Relaxed structures from a DFT study of interstitial H in amorphous InGaZnO4 (cooled at 270 K/ps)

They can include metastable forms and reference structures, such as a clean host or a free molecule. Learned potentials proposed many of the starting structures, and made any amorphous part.

A periodic cell (Ga24HIn24O96Zn24, charge +1), relaxed in r2SCAN:
169
Lattice="13.0541 0 0 0 13.0541 0 0 0 13.0541" pbc="T T T"
O 11.194 4.328 0.217
O 9.761 2.014 0.291
O 4.37 11.851 0.32
In 4.71 6.849 0.431
O 10.044 11.768 0.505
O 7.238 10.289 0.713
O 9.701 8.18 0.763
Zn 3.726 3.499 0.994
Zn 6.717 4.624 1.001
In 2.51 12.613 1.037
O 0.006 2.431 1.053
O 0.322 12.2 1.063
Ga 11.229 2.746 1.247
O 4.773 9.221 1.242
O 2.252 10.123 1.234
Zn 9.505 0.347 1.359
O 8.778 4.879 1.376
In 9.181 10.102 1.37
Ga 0.461 10.172 1.579
O 2.997 1.66 1.654
Zn 6.732 1.751 1.685
O 6.272 6.346 1.738
Zn 12.371 6.981 1.735
In 5.601 11.09 1.939
O 5.661 3.322 2.039
O 0.459 5.209 1.983
Zn 9.435 6.656 1.956
O 3.105 7.03 2.008
Ga 3.217 8.869 2.224
O 0 8.596 2.446
O 5.817 0.18 2.517
O 11.107 0.655 2.548
O 8.36 1.26 2.646
In 1.39 2.548 2.662
O 2.894 4.174 2.746
Ga 12.607 12.752 2.692
Ga 2.048 5.817 2.831
O 10.981 3.334 3.004
O 3.295 12.24 2.986
Zn 4.142 1.001 3.097
Zn 9.105 4.204 3.139
O 11.077 6.461 3.127
O 10.039 9.953 3.225
O 0.088 11.07 3.343
Ga 6.67 6.492 3.494
Zn 4.693 3.922 3.638
O 8.468 6.125 3.727
O 6.828 11.001 3.67
O 0.733 0.678 3.763
In 12.394 4.806 3.822
O 3.466 9.149 3.963
In 7.204 0.048 4.105
In 11.96 9.288 4.05
In 10.038 1.573 4.163
O 6.365 8.136 4.221
Zn 1.817 12.053 4.153
O 5.242 5.649 4.384
O 1.056 6.197 4.352
O 4.076 2.24 4.625
O 0.762 3.248 4.596
O 9.174 12.65 4.599
Ga 9.524 10.868 4.737
H 4.449 12.475 4.683
O 9.009 3.304 4.808
Ga 6.689 9.754 5.023
In 10.011 6.513 5.143
In 4.526 7.667 5.167
Zn 13.049 1.602 5.444
O 6.866 1.727 5.431
Zn 2.291 9.669 5.395
O 5.038 12.652 5.442
O 0.458 8.936 5.53
O 11.439 5.075 5.632
O 11.201 10.925 5.59
O 10.883 8.339 5.651
O 8.313 10.025 5.848
Ga 1.255 7.225 5.853
O 2.369 11.51 5.922
O 11.226 1.444 5.96
In 2.523 3.067 6.003
Ga 5.217 1.391 6.163
Ga 7.843 3.148 6.189
O 5.235 9.665 6.155
O 3.159 5.024 6.286
O 2.852 7.999 6.316
Zn 5.022 4.978 6.376
Zn 10.789 12.528 6.572
Zn 4.271 11.348 6.747
O 6.778 4.486 6.761
Zn 12.133 9.65 6.78
O 1.381 1.282 6.856
O 8.933 6.907 6.865
Zn 9.363 8.771 6.934
O 5.372 6.883 7.087
O 4.195 2.466 7.243
Zn 1.107 12.367 7.168
O 9.237 0.355 7.274
In 12.469 4.748 7.342
O 0.739 6.452 7.437
O 5.951 0.537 7.83
Ga 10.327 1.835 7.774
O 8.9 3.079 7.781
O 1.256 3.74 7.795
In 7.259 6.344 7.83
O 12.308 12.271 7.757
Zn 2.444 5.42 8.044
In 4.97 8.686 8.136
Zn 7.714 12.91 8.189
O 11.665 3.07 8.366
O 4.582 10.741 8.524
Ga 1.301 2.091 8.609
O 12.656 9.22 8.557
O 9.725 9.684 8.656
O 1.938 11.687 8.728
O 6.994 8.381 8.79
In 4.784 1.661 9.105
O 11.825 5.706 9.148
Zn 12.943 7.253 9.078
O 3.222 8.334 9.152
O 7.363 11.406 9.42
O 10.558 0.911 9.468
Ga 8.462 3.656 9.485
Ga 8.073 9.682 9.505
In 1.793 9.773 9.47
Ga 12.073 12.919 9.472
O 7.505 5.203 9.557
Ga 11.261 9.788 9.657
O 0.514 0.914 9.829
O 2.798 2.009 9.757
O 2.899 5.442 9.872
Ga 5.565 11.372 9.894
Ga 11.622 4.096 9.973
O 7.99 2.054 10.382
In 2.454 12.764 10.409
O 11.765 11.358 10.466
O 4.704 12.939 10.471
O 5.262 3.015 10.58
Zn 2.83 7.17 10.65
O 0.909 8.066 10.565
O 9.954 3.747 10.73
O 11.181 8.518 11.03
O 12.946 3.63 11.11
In 3.463 3.958 11.141
O 2.291 10.796 11.243
In 10.006 1.62 11.319
Zn 7.29 6.072 11.281
O 8.426 9.212 11.305
O 5.525 10.177 11.325
Ga 6.742 2.689 11.609
O 9.226 6.243 11.764
O 11.861 0.714 11.937
In 0.619 1.862 12.04
Ga 9.68 7.962 11.968
Ga 12.821 8.332 11.979
O 6.332 7.45 12.176
Zn 5.178 0.136 12.347
O 2.156 0.512 12.27
O 7.533 4.214 12.276
O 3.329 7.86 12.312
Ga 6.797 9.223 12.29
In 3.675 9.91 12.468
In 11.885 11.793 12.545
O 2.041 3.597 12.647
Ga 9.462 4.622 12.649
O 6.432 1.399 12.847
O 4.566 4.8 12.83
In 0.217 4.75 12.917
O 12.739 6.789 12.913
O 12.618 9.859 13.005

A periodic cell (Ga24HIn24O96Zn24, charge +1), relaxed in HSE06:
169
Lattice="13.0541 0 0 0 13.0541 0 0 0 13.0541" pbc="T T T"
O 11.187 4.361 0.217
O 9.796 2.016 0.289
O 4.369 11.864 0.341
In 4.72 6.857 0.427
O 10.061 11.758 0.504
O 7.253 10.289 0.729
O 9.695 8.188 0.762
O 0.001 2.445 1.048
Zn 3.724 3.503 0.997
Zn 6.722 4.636 1.013
In 2.507 12.628 1.037
O 0.319 12.189 1.07
Ga 11.233 2.788 1.242
O 2.251 10.104 1.238
O 4.779 9.244 1.253
Zn 9.541 0.354 1.358
O 8.776 4.88 1.378
In 9.195 10.107 1.365
Ga 0.463 10.175 1.571
O 2.983 1.666 1.653
Zn 6.727 1.742 1.683
O 6.26 6.353 1.749
Zn 12.373 6.976 1.732
In 5.613 11.1 1.936
O 5.665 3.325 2.034
O 0.455 5.209 1.972
Zn 9.427 6.659 1.96
O 3.096 7.032 1.983
Ga 3.226 8.864 2.221
O 12.984 8.622 2.426
O 5.81 0.182 2.53
O 11.104 0.627 2.587
O 8.361 1.243 2.639
In 1.383 2.545 2.655
O 2.886 4.173 2.731
Ga 12.612 12.745 2.696
Ga 2.048 5.813 2.807
O 10.99 3.331 3.006
O 3.271 12.257 2.98
Zn 4.13 1.006 3.1
Zn 9.128 4.214 3.149
O 11.068 6.428 3.118
O 10.026 9.984 3.225
O 0.093 11.069 3.347
Ga 6.665 6.5 3.501
Zn 4.686 3.926 3.628
O 8.463 6.128 3.735
O 6.789 11.02 3.684
O 0.729 0.683 3.754
In 12.401 4.804 3.82
O 3.454 9.126 3.961
In 11.943 9.319 4.045
In 7.204 0.059 4.095
In 10.032 1.558 4.166
O 6.359 8.14 4.226
Zn 1.813 12.064 4.163
O 1.062 6.182 4.329
O 5.234 5.659 4.383
O 4.074 2.25 4.626
O 0.769 3.246 4.579
O 9.15 12.654 4.617
Ga 9.514 10.877 4.748
H 4.439 12.486 4.703
O 9.004 3.279 4.803
Ga 6.675 9.761 5.019
In 10.017 6.513 5.137
In 4.528 7.68 5.173
Zn 13.047 1.61 5.435
O 6.859 1.718 5.429
Zn 2.26 9.634 5.382
O 0.435 8.891 5.51
O 5.005 12.656 5.473
O 11.461 5.099 5.629
O 10.852 8.348 5.619
O 11.188 10.915 5.6
Ga 1.252 7.192 5.837
O 8.298 10.023 5.838
O 2.342 11.472 5.923
O 11.223 1.443 5.954
In 2.531 3.045 6.001
Ga 5.224 1.381 6.18
Ga 7.838 3.14 6.184
O 5.227 9.654 6.154
O 3.161 4.983 6.306
O 2.842 7.965 6.292
Zn 5.025 5 6.368
Zn 10.815 12.527 6.583
O 6.781 4.485 6.748
Zn 4.242 11.323 6.743
O 1.385 1.272 6.837
O 8.929 6.896 6.849
Zn 12.116 9.59 6.766
Zn 9.333 8.765 6.927
O 5.39 6.893 7.085
O 4.181 2.431 7.249
Zn 1.114 12.356 7.192
O 9.261 0.336 7.3
In 12.46 4.744 7.347
O 0.737 6.431 7.425
O 5.981 0.571 7.849
Ga 10.316 1.834 7.776
O 8.874 3.058 7.784
O 1.233 3.711 7.797
In 7.266 6.331 7.817
O 12.317 12.293 7.778
Zn 2.424 5.381 8.052
In 4.999 8.688 8.137
Zn 7.726 12.905 8.205
O 11.619 3.101 8.358
O 4.619 10.735 8.519
Ga 1.321 2.057 8.592
O 12.64 9.216 8.552
O 9.723 9.664 8.659
O 7.004 8.376 8.791
O 1.956 11.685 8.75
In 4.793 1.66 9.11
Zn 12.952 7.264 9.061
O 3.246 8.356 9.139
O 11.846 5.707 9.151
O 7.369 11.396 9.433
O 10.561 0.938 9.483
Ga 8.462 3.656 9.484
O 7.508 5.205 9.544
Ga 8.078 9.677 9.512
In 1.832 9.785 9.493
Ga 12.063 12.931 9.488
O 2.809 1.932 9.731
Ga 11.26 9.789 9.655
O 0.505 0.925 9.826
O 2.914 5.442 9.876
Ga 5.573 11.366 9.902
Ga 11.614 4.104 9.971
O 7.995 2.072 10.401
In 2.468 12.779 10.416
O 11.744 11.361 10.465
O 4.72 12.933 10.474
O 5.244 3.006 10.596
Zn 2.852 7.188 10.631
O 0.922 8.088 10.552
O 9.949 3.76 10.731
O 11.186 8.524 11.036
O 12.909 3.623 11.132
In 3.483 3.995 11.163
O 2.343 10.809 11.242
In 10.019 1.641 11.322
Zn 7.297 6.082 11.271
O 8.428 9.212 11.31
O 5.539 10.197 11.352
Ga 6.739 2.697 11.614
O 9.226 6.257 11.765
O 11.862 0.701 11.925
In 0.605 1.863 12.035
Ga 9.686 7.971 11.97
Ga 12.833 8.334 11.969
O 6.347 7.458 12.19
Zn 5.202 0.118 12.342
O 2.113 0.498 12.275
O 7.527 4.224 12.278
O 3.374 7.875 12.295
Ga 6.806 9.23 12.303
In 3.689 9.919 12.486
In 11.888 11.79 12.538
O 2.034 3.605 12.615
Ga 9.454 4.641 12.649
O 6.438 1.401 12.842
O 4.555 4.817 12.838
In 0.215 4.755 12.908
O 12.776 6.795 12.906
O 12.652 9.872 12.977

A periodic cell (Ga24HIn24O96Zn24, charge -1), relaxed in r2SCAN:
169
Lattice="13.0541 0 0 0 13.0541 0 0 0 13.0541" pbc="T T T"
O 9.796 2.026 0.326
O 11.188 4.371 0.267
O 4.348 11.834 0.273
In 4.68 6.873 0.417
O 9.955 11.777 0.5
O 7.177 10.294 0.657
O 9.65 8.18 0.8
Zn 6.613 4.586 0.946
O 0.015 2.453 1.044
Zn 3.664 3.436 0.954
In 2.501 12.626 1.031
O 0.274 12.187 1.079
O 4.722 9.22 1.248
O 2.191 10.076 1.157
Ga 11.233 2.797 1.297
Zn 9.464 0.366 1.407
O 8.746 4.832 1.443
In 9.088 10.109 1.401
Ga 0.423 10.178 1.574
Zn 6.671 1.674 1.653
O 5.494 3.19 1.747
O 6.23 6.305 1.7
O 2.978 1.546 1.787
Zn 12.385 6.96 1.755
In 5.543 11.086 1.947
O 0.475 5.213 2.011
Zn 9.446 6.595 2.003
O 3.056 7.022 1.957
Ga 3.139 8.86 2.186
O 13.021 8.6 2.441
O 5.797 0.129 2.487
O 11.037 0.539 2.625
O 8.306 1.307 2.684
In 1.404 2.52 2.697
O 2.921 4.15 2.727
Ga 12.581 12.724 2.735
Ga 2.089 5.785 2.859
O 3.279 12.059 2.902
O 11.152 3.215 3.077
O 11.095 6.455 3.15
O 10.046 10.015 3.212
Zn 8.396 4.171 3.264
Zn 4.125 0.751 3.36
O 0.087 11.042 3.361
Zn 4.835 3.844 3.533
Ga 6.603 6.449 3.467
H 6.771 4.1 3.596
O 6.933 10.959 3.564
O 8.433 6.264 3.743
O 0.722 0.645 3.794
In 12.385 4.779 3.835
O 3.292 9.092 3.941
O 6.293 8.15 4.083
In 11.936 9.275 4.054
Zn 1.847 12.024 4.128
In 7.11 0.038 4.172
In 10.014 1.647 4.168
O 5.076 5.737 4.327
O 1.098 6.197 4.375
O 4.112 2.291 4.604
O 0.808 3.243 4.625
Ga 9.498 10.926 4.717
O 9.113 12.701 4.658
O 9.149 3.446 4.889
Ga 6.721 9.719 4.911
In 9.996 6.46 5.148
In 4.47 7.709 5.086
O 5.199 12.819 5.316
Zn 0.001 1.618 5.455
O 6.965 1.828 5.483
Zn 2.265 9.709 5.452
O 10.876 8.315 5.641
O 0.442 8.934 5.557
O 11.169 10.926 5.6
O 11.508 5.129 5.667
O 8.311 9.998 5.799
Ga 1.278 7.24 5.867
O 2.393 11.55 5.907
O 11.233 1.468 5.979
In 2.594 3.05 5.981
O 5.236 9.692 6.008
Ga 5.335 1.385 6.215
Ga 7.903 3.242 6.212
O 3.185 5.013 6.315
Zn 5.053 5.049 6.273
O 2.864 8.048 6.363
Zn 4.441 11.481 6.469
Zn 10.813 12.556 6.557
O 6.796 4.566 6.755
Zn 12.1 9.643 6.782
O 1.387 1.296 6.872
O 8.946 6.896 6.894
Zn 9.357 8.767 6.895
O 5.377 6.948 7.026
Zn 1.141 12.385 7.161
O 9.291 0.368 7.33
O 4.21 2.409 7.254
In 12.514 4.753 7.363
O 0.774 6.471 7.463
Ga 10.355 1.863 7.793
O 8.947 3.135 7.814
O 1.282 3.75 7.809
In 7.233 6.398 7.843
O 12.327 12.279 7.758
O 6.061 0.624 7.929
Zn 2.478 5.402 8.046
In 4.915 8.766 8.008
O 4.64 10.846 8.321
Zn 7.783 12.961 8.27
O 11.707 3.081 8.395
Ga 1.308 2.101 8.614
O 12.628 9.225 8.567
O 9.714 9.673 8.641
O 6.945 8.433 8.744
O 1.902 11.7 8.751
In 4.776 1.666 9.13
Zn 12.947 7.261 9.079
O 11.84 5.714 9.164
O 3.255 8.447 9.186
O 7.374 11.419 9.436
O 10.592 0.943 9.497
Ga 8.484 3.695 9.513
Ga 8.057 9.687 9.481
In 1.734 9.794 9.479
Ga 12.081 12.914 9.476
O 7.505 5.232 9.569
Ga 11.229 9.778 9.674
O 0.519 0.924 9.841
O 2.795 2.057 9.781
Ga 5.542 11.378 9.786
O 2.925 5.469 9.868
Ga 11.634 4.11 9.998
O 8.032 2.063 10.37
In 2.442 12.768 10.423
O 4.675 12.916 10.446
O 11.73 11.355 10.474
O 5.271 2.971 10.645
Zn 2.861 7.205 10.613
O 0.895 8.075 10.569
O 9.972 3.767 10.757
O 11.152 8.497 11.042
O 12.947 3.644 11.15
In 3.477 3.976 11.139
O 5.492 10.192 11.244
In 10.021 1.638 11.348
Zn 7.27 6.061 11.311
O 8.412 9.196 11.277
O 2.237 10.81 11.25
Ga 6.778 2.623 11.622
O 9.198 6.234 11.823
O 11.858 0.697 11.943
Ga 9.649 7.961 12.01
Ga 12.802 8.324 11.989
In 0.603 1.856 12.055
O 6.303 7.468 12.146
Ga 6.762 9.242 12.228
Zn 5.269 0.038 12.308
O 2.14 0.522 12.276
O 7.535 4.177 12.275
O 3.315 7.887 12.285
In 3.654 9.926 12.442
In 11.815 11.788 12.574
O 2.065 3.57 12.655
Ga 9.433 4.619 12.735
O 6.595 1.237 12.783
O 4.534 4.862 12.78
O 12.76 6.782 12.925
In 0.232 4.733 12.969
O 12.558 9.852 13.005

A periodic cell (Ga24HIn24O96Zn24, charge -1), relaxed in HSE06:
169
Lattice="13.0541 0 0 0 13.0541 0 0 0 13.0541" pbc="T T T"
O 11.199 4.361 0.206
O 9.797 2.018 0.328
O 4.343 11.844 0.283
In 4.694 6.827 0.412
O 9.992 11.781 0.519
O 7.201 10.303 0.66
O 9.681 8.228 0.766
Zn 3.696 3.447 0.954
In 2.502 12.646 1.024
O 13.031 2.431 1.096
Zn 6.761 4.598 1.099
O 0.269 12.194 1.081
O 4.737 9.241 1.239
O 2.2 10.062 1.161
Ga 11.208 2.828 1.287
Zn 9.487 0.376 1.417
O 8.821 4.94 1.4
In 9.11 10.127 1.391
Ga 0.434 10.201 1.56
O 2.984 1.575 1.734
Zn 6.643 1.673 1.698
O 6.214 6.322 1.732
Zn 12.418 6.987 1.734
O 5.535 3.241 1.845
O 3.046 7.021 1.929
In 5.562 11.081 1.926
O 0.44 5.224 1.967
Zn 9.491 6.698 2.019
Ga 3.166 8.85 2.173
O 12.998 8.641 2.421
O 5.772 0.107 2.513
O 11.044 0.576 2.667
O 8.287 1.251 2.696
In 1.418 2.51 2.691
O 2.863 4.161 2.672
Ga 12.581 12.745 2.728
Ga 2.05 5.795 2.806
O 3.217 12.099 2.899
O 10.947 3.332 3.032
O 11.148 6.496 3.15
O 10.029 10.017 3.214
Zn 4.095 0.76 3.344
Zn 8.751 4.241 3.26
H 7.017 4.383 3.438
O 0.068 11.06 3.351
Zn 4.702 3.854 3.547
Ga 6.666 6.288 3.506
O 6.878 10.911 3.571
O 0.721 0.653 3.789
In 12.364 4.782 3.801
O 8.543 6.334 3.755
O 3.36 9.069 3.922
In 11.93 9.3 4.038
Zn 1.81 12.02 4.144
In 9.956 1.595 4.191
O 6.348 8.009 4.167
In 7.075 13.047 4.181
O 1.087 6.176 4.336
O 5.073 5.655 4.357
O 3.988 2.287 4.559
O 0.753 3.246 4.58
Ga 9.491 10.907 4.735
O 9.062 12.669 4.671
O 9.144 3.376 4.945
Ga 6.72 9.64 4.891
In 4.495 7.653 5.076
In 10.041 6.517 5.177
Zn 13.033 1.627 5.437
Zn 2.283 9.649 5.408
O 5.226 12.782 5.374
O 6.913 1.833 5.461
O 0.444 8.909 5.517
O 11.514 5.145 5.644
O 10.876 8.36 5.65
O 11.168 10.933 5.592
Ga 1.26 7.207 5.829
O 8.297 9.966 5.785
O 2.375 11.491 5.903
O 11.216 1.448 5.967
In 2.581 2.99 5.994
O 5.239 9.636 6.004
Ga 7.868 3.219 6.221
Ga 5.388 1.298 6.315
Zn 5.039 5.033 6.314
O 2.862 7.969 6.297
O 3.179 4.924 6.356
Zn 4.421 11.408 6.447
Zn 10.844 12.549 6.571
O 6.795 4.559 6.767
Zn 12.118 9.623 6.759
O 1.368 1.292 6.865
O 8.971 6.89 6.923
Zn 9.332 8.771 6.92
O 5.386 6.922 7.055
Zn 1.161 12.376 7.179
O 9.309 0.335 7.35
O 4.184 2.299 7.257
In 12.485 4.755 7.352
O 0.753 6.457 7.431
Ga 10.326 1.859 7.789
O 8.883 3.082 7.837
O 1.228 3.726 7.814
In 7.249 6.381 7.839
O 12.342 12.289 7.779
O 6.124 0.671 8.007
In 4.956 8.749 8.008
Zn 2.428 5.372 8.05
O 4.688 10.823 8.317
Zn 7.823 12.938 8.329
O 11.637 3.113 8.367
Ga 1.308 2.088 8.617
O 12.632 9.239 8.555
O 6.97 8.43 8.739
O 9.712 9.692 8.651
O 1.94 11.696 8.762
Zn 12.951 7.275 9.056
O 3.27 8.443 9.143
In 4.773 1.671 9.165
O 11.851 5.719 9.153
O 10.583 0.971 9.512
Ga 8.456 3.682 9.524
Ga 8.06 9.688 9.495
In 1.779 9.795 9.48
O 7.371 11.413 9.474
Ga 12.065 12.937 9.483
O 7.488 5.223 9.568
Ga 11.242 9.803 9.657
O 0.517 0.921 9.835
O 2.791 2.053 9.781
Ga 5.536 11.368 9.802
O 2.901 5.462 9.87
Ga 11.613 4.118 9.977
O 8.017 2.087 10.439
In 2.426 12.768 10.435
O 4.66 12.909 10.446
O 0.91 8.095 10.546
O 11.714 11.377 10.472
Zn 2.889 7.215 10.594
O 5.246 2.985 10.662
O 9.955 3.786 10.747
O 11.166 8.528 11.028
O 12.911 3.631 11.131
In 3.43 3.971 11.135
O 2.28 10.802 11.241
Zn 7.274 6.064 11.312
O 8.403 9.206 11.283
O 5.496 10.195 11.265
In 10.022 1.672 11.357
Ga 6.75 2.676 11.665
O 9.215 6.274 11.766
O 11.85 0.706 11.939
Ga 9.663 7.992 11.984
Ga 12.817 8.348 11.964
In 0.575 1.872 12.083
O 6.316 7.466 12.166
Ga 6.761 9.238 12.246
Zn 5.248 0.055 12.305
O 2.082 0.505 12.274
O 7.529 4.214 12.32
O 3.372 7.882 12.268
In 3.664 9.92 12.457
O 2.002 3.561 12.627
In 11.823 11.8 12.563
Ga 9.455 4.684 12.692
O 6.518 1.297 12.819
O 4.453 4.84 12.772
In 0.218 4.76 12.921
O 12.775 6.804 12.893
O 12.6 9.881 12.972

A periodic cell (Ga24HIn24O96Zn24, charge -1), relaxed in r2SCAN:
169
Lattice="13.0541 0 0 0 13.0541 0 0 0 13.0541" pbc="T T T"
O 11.221 4.308 0.246
O 4.399 11.944 0.229
O 9.763 2.092 0.289
In 4.694 6.912 0.418
O 9.993 11.83 0.443
O 7.231 10.291 0.612
O 9.661 8.182 0.742
Zn 3.722 3.447 0.873
Zn 6.645 4.62 0.931
In 2.51 12.642 0.976
O 0.108 2.499 1.109
O 0.279 12.194 1.054
O 4.755 9.309 1.219
O 2.188 10.119 1.154
Zn 9.38 0.408 1.299
Ga 11.304 2.696 1.269
In 9.161 10.138 1.298
O 8.727 4.878 1.364
O 3.071 1.613 1.608
Ga 0.41 10.2 1.568
Zn 6.653 1.693 1.734
O 6.248 6.339 1.705
Zn 12.293 7.018 1.724
In 5.646 11.166 1.84
Zn 9.373 6.661 1.937
O 5.624 3.3 1.966
O 0.412 5.332 1.974
O 3.085 7.114 1.954
Ga 3.194 8.953 2.181
O 12.972 8.637 2.448
O 11.07 0.695 2.484
O 2.862 4.304 2.541
O 5.766 0.152 2.588
O 8.309 1.241 2.709
Ga 12.58 12.796 2.665
In 1.602 2.528 2.787
Ga 2.01 5.918 2.782
O 3.196 12.137 2.883
O 10.965 3.328 2.999
Zn 9.118 4.219 3.112
O 11.01 6.398 3.087
O 10.04 10.015 3.139
Zn 4.077 0.787 3.291
O 0.042 11.107 3.344
Zn 4.559 3.907 3.532
Ga 6.619 6.441 3.464
O 6.935 10.947 3.556
O 8.415 6.12 3.716
O 0.708 0.687 3.761
In 12.394 4.8 3.79
O 3.365 9.11 3.942
In 9.961 1.593 4.123
O 6.293 8.102 4.127
In 11.934 9.334 4.097
Zn 1.782 12.041 4.116
In 7.099 0.014 4.229
O 3.567 2.347 4.309
O 5.181 5.602 4.346
O 1.064 6.275 4.35
O 0.72 3.302 4.593
Ga 9.431 10.862 4.641
O 9.126 12.665 4.671
O 9.043 3.384 4.824
Ga 6.683 9.714 4.91
In 9.973 6.469 5.125
In 4.476 7.663 5.119
Zn 12.986 1.667 5.377
Zn 2.301 9.702 5.419
O 6.874 1.861 5.485
O 10.855 8.282 5.541
O 11.104 10.917 5.538
O 5.369 12.717 5.527
O 11.453 5.079 5.617
O 0.432 9.054 5.62
O 8.296 9.948 5.768
O 11.176 1.459 5.927
Ga 1.195 7.303 5.864
O 2.409 11.553 5.87
O 5.217 9.636 6.028
In 2.567 2.948 6.067
Ga 7.88 3.234 6.211
Zn 5.062 5.009 6.345
O 2.833 8.009 6.32
O 3.217 4.903 6.383
Zn 10.672 12.568 6.443
Zn 4.383 11.395 6.496
Ga 5.555 1.165 6.557
O 1.237 1.285 6.843
O 6.82 4.581 6.766
O 8.957 6.915 6.889
Zn 9.467 8.783 6.858
Zn 12.275 10.072 6.873
O 5.37 6.926 7.045
Zn 1.167 12.411 7.119
O 4.142 2.102 7.205
O 9.222 0.408 7.31
In 12.489 4.734 7.312
O 0.742 6.451 7.426
O 12.261 12.11 7.629
Ga 10.329 1.865 7.771
O 8.929 3.139 7.818
O 1.248 3.72 7.804
In 7.257 6.405 7.85
Zn 2.448 5.382 8.073
In 4.935 8.751 8.056
O 6.259 0.878 8.258
O 4.674 10.831 8.348
O 11.704 3.037 8.37
Zn 7.934 0.01 8.589
Ga 1.183 2.067 8.612
O 12.633 9.221 8.566
O 9.715 9.686 8.613
O 1.825 11.648 8.7
O 6.951 8.416 8.763
O 11.817 5.69 9.116
Zn 12.938 7.242 9.056
O 3.234 8.4 9.155
In 4.75 1.874 9.293
Ga 12.031 12.813 9.345
O 10.536 0.85 9.464
Ga 8.429 3.652 9.532
H 4.778 3.805 9.482
Ga 8.064 9.688 9.463
In 1.732 9.762 9.47
O 7.399 11.425 9.502
O 7.471 5.202 9.574
O 2.683 1.891 9.725
Ga 11.22 9.742 9.662
O 0.396 0.845 9.765
Ga 5.55 11.406 9.826
O 2.702 5.484 9.934
Ga 11.629 4.098 9.968
In 2.436 12.773 10.332
O 8.004 2.011 10.397
O 11.7 11.342 10.446
O 4.632 12.896 10.401
Zn 2.816 7.217 10.646
O 0.875 8.065 10.562
O 9.964 3.725 10.719
O 11.146 8.467 11.014
O 12.929 3.63 11.126
In 3.614 4.039 11.101
O 8.43 9.165 11.249
O 5.501 10.135 11.211
O 2.255 10.811 11.206
In 10.073 1.617 11.331
Zn 7.269 6.013 11.323
O 5.037 2.304 11.477
Ga 6.871 2.432 11.824
O 9.206 6.175 11.802
O 11.878 0.782 12.044
Ga 9.647 7.905 11.958
Ga 12.789 8.337 11.977
In 0.662 1.908 12.069
O 2.062 0.453 12.217
O 6.342 7.445 12.163
Ga 6.783 9.227 12.199
Zn 5.116 0.37 12.277
O 7.54 4.101 12.258
O 3.352 7.937 12.277
In 3.687 9.993 12.418
In 11.867 11.832 12.528
O 2.104 3.64 12.562
Ga 9.475 4.54 12.696
O 4.629 4.886 12.79
In 0.246 4.753 12.948
O 12.698 6.795 12.9
O 6.88 1.006 12.97
O 12.552 9.872 12.984
